Relaxed structures from a DFT study of a free-standing (101) film of 5 cation layers cut from tetragonal (P42/nmc) Hf0.5Zr0.5O2; indexed on a 3.6 × 3.6 × 5.2 Å cell, Hf and Zr in alternate planes, with 2 × (O replaced by NH) on each face per 45 Å² cell

They can include metastable forms, forms that only their symmetry keeps from distorting, and reference structures, such as a clean host or a free molecule. Many lattices were held, and may come from another functional. Learned potentials proposed many of the starting structures, and made any amorphous part.

A film (4 H, 10 Hf, 4 N, 36 O and 10 Zr atoms), relaxed in r2SCAN+rVV10:
64
Lattice="7.1594 0 0 3.5797 6.2971 0 0 0 29.8" pbc="T T F"
H 3.581 0.174 6.997
H 7.161 0.174 6.997
N 3.582 0.251 8.017
N 7.162 0.251 8.016
O 5.373 3.702 8.38
O 8.953 3.702 8.38
Hf 3.584 4.603 9.036
Hf 7.164 4.603 9.036
Zr 1.794 1.419 9.084
Zr 5.374 1.42 9.085
O 3.584 2.309 9.706
O 7.163 2.309 9.706
O 5.372 5.833 9.921
O 8.952 5.833 9.921
O 3.583 4.44 11.089
O 7.162 4.44 11.089
O 1.794 1.661 11.361
O 5.373 1.661 11.361
Hf 3.584 2.548 11.938
Hf 7.163 2.548 11.938
Zr 5.373 5.677 11.992
Zr 8.952 5.677 11.992
O 3.583 0.255 12.581
O 7.163 0.256 12.581
O 5.373 3.775 12.821
O 8.952 3.775 12.821
O 3.583 2.361 14.019
O 7.163 2.361 14.019
O 5.373 5.921 14.315
O 8.953 5.921 14.316
Hf 3.583 0.493 14.894
Hf 7.163 0.493 14.894
Zr 5.373 3.613 14.907
Zr 8.953 3.613 14.907
O 3.583 4.495 15.5
O 7.163 4.495 15.5
O 1.794 1.731 15.769
O 5.373 1.731 15.769
O 3.584 0.315 16.97
O 7.163 0.315 16.97
O 5.373 3.867 17.233
O 8.953 3.867 17.232
Hf 3.583 4.725 17.811
Hf 7.163 4.725 17.811
Zr 1.793 1.557 17.864
Zr 5.373 1.557 17.864
O 3.583 2.466 18.444
O 7.163 2.466 18.444
O 5.373 5.948 18.711
O 8.953 5.948 18.712
O 3.584 4.56 19.878
O 7.163 4.56 19.878
O 1.793 1.815 20.086
O 5.373 1.816 20.085
Hf 3.583 2.685 20.702
Hf 7.163 2.685 20.702
Zr 5.372 5.795 20.777
Zr 8.951 5.795 20.777
O 3.583 0.442 21.424
O 7.162 0.442 21.424
N 5.374 3.808 21.784
N 8.953 3.808 21.784
H 5.374 3.896 22.803
H 8.953 3.896 22.803

A film (4 H, 10 Hf, 4 N, 36 O and 10 Zr atoms), relaxed in r2SCAN+rVV10:
64
Lattice="7.1594 0 0 3.5797 6.2971 0 0 0 29.8" pbc="T T F"
H 3.547 0.302 6.981
H 5.311 3.755 7.137
N 3.573 0.339 8.002
N 5.309 3.698 8.159
O 7.158 0.273 8.291
O 8.999 3.723 8.373
Hf 3.554 4.663 9.014
Zr 1.804 1.43 9.121
Zr 5.361 1.459 9.09
Hf 7.186 4.628 9.086
O 7.15 2.453 9.65
O 3.588 2.284 9.812
O 5.501 5.811 9.928
O 8.813 5.838 9.928
O 3.581 4.49 11.052
O 7.166 4.435 11.188
O 1.741 1.651 11.345
O 5.422 1.656 11.361
Hf 7.16 2.549 11.954
Hf 3.583 2.566 11.962
Zr 5.374 5.68 12.002
Zr 8.944 5.686 11.996
O 7.163 0.225 12.641
O 3.577 0.321 12.555
O 5.29 3.77 12.831
O 9.033 3.767 12.829
O 7.16 2.383 14.01
O 3.584 2.352 14.076
O 5.397 5.913 14.327
O 8.924 5.915 14.322
Hf 3.581 0.491 14.915
Hf 7.16 0.492 14.902
Zr 5.365 3.613 14.924
Zr 8.957 3.613 14.92
O 3.58 4.522 15.496
O 7.162 4.472 15.538
O 1.75 1.728 15.782
O 5.413 1.726 15.783
O 3.581 0.323 16.976
O 7.162 0.306 16.996
O 5.357 3.863 17.245
O 8.964 3.862 17.248
Hf 3.581 4.726 17.832
Hf 7.161 4.72 17.821
Zr 1.786 1.555 17.878
Zr 5.375 1.554 17.879
O 3.581 2.451 18.473
O 7.16 2.475 18.451
O 5.385 5.945 18.727
O 8.936 5.945 18.726
O 3.581 4.561 19.892
O 7.162 4.555 19.895
O 1.782 1.811 20.103
O 5.379 1.811 20.104
Hf 3.581 2.676 20.714
Hf 7.16 2.69 20.726
Zr 5.369 5.795 20.792
Zr 8.951 5.794 20.793
O 3.581 0.446 21.438
O 7.16 0.432 21.449
N 5.37 3.806 21.8
N 8.953 3.806 21.8
H 5.358 3.896 22.818
H 8.965 3.895 22.819

A film (4 H, 10 Hf, 4 N, 36 O and 10 Zr atoms), relaxed in r2SCAN+rVV10:
64
Lattice="7.1594 0 0 3.5797 6.2971 0 0 0 29.8" pbc="T T F"
H 3.573 0.176 6.988
H 7.165 0.174 6.99
N 3.579 0.251 8.007
N 7.16 0.25 8.009
O 5.37 3.704 8.368
O 8.951 3.7 8.372
Hf 3.582 4.602 9.026
Hf 7.16 4.603 9.027
Zr 1.791 1.422 9.078
Zr 5.37 1.416 9.074
O 3.584 2.308 9.698
O 7.157 2.311 9.694
O 5.372 5.832 9.913
O 8.947 5.835 9.912
O 3.574 4.44 11.08
O 7.167 4.439 11.083
O 1.789 1.666 11.347
O 5.373 1.655 11.356
Hf 3.583 2.547 11.93
Hf 7.158 2.548 11.928
Zr 5.371 5.674 11.982
Zr 8.95 5.677 11.987
O 3.574 0.258 12.57
O 7.167 0.253 12.578
O 5.367 3.778 12.808
O 8.953 3.769 12.818
O 3.604 2.36 14.015
O 7.137 2.363 14.009
O 5.374 5.902 14.315
O 8.948 5.93 14.296
Hf 3.577 0.491 14.886
Hf 7.165 0.491 14.882
Zr 5.372 3.612 14.905
Zr 8.951 3.611 14.897
O 3.566 4.501 15.49
O 7.178 4.493 15.502
O 1.784 1.734 15.733
O 5.376 1.713 15.775
O 3.525 0.32 16.964
O 7.215 0.316 16.968
O 8.959 3.817 17.249
O 5.367 3.881 17.195
Zr 1.791 1.534 17.848
Hf 3.58 4.721 17.805
Hf 7.168 4.715 17.811
Zr 5.376 1.554 17.853
O 7.125 2.47 18.442
O 3.622 2.468 18.47
O 8.941 5.95 18.636
O 5.379 5.904 18.739
O 3.481 4.586 19.873
O 7.271 4.554 19.878
O 1.781 1.83 19.999
O 5.39 1.693 20.133
Hf 7.18 2.649 20.703
Hf 3.571 2.671 20.666
Zr 8.925 5.782 20.733
Zr 5.393 5.723 20.799
O 3.538 0.432 21.421
O 5.367 3.81 21.538
N 7.214 0.46 21.654
N 8.964 3.733 21.792
H 7.216 0.394 22.676
H 8.992 3.786 22.812
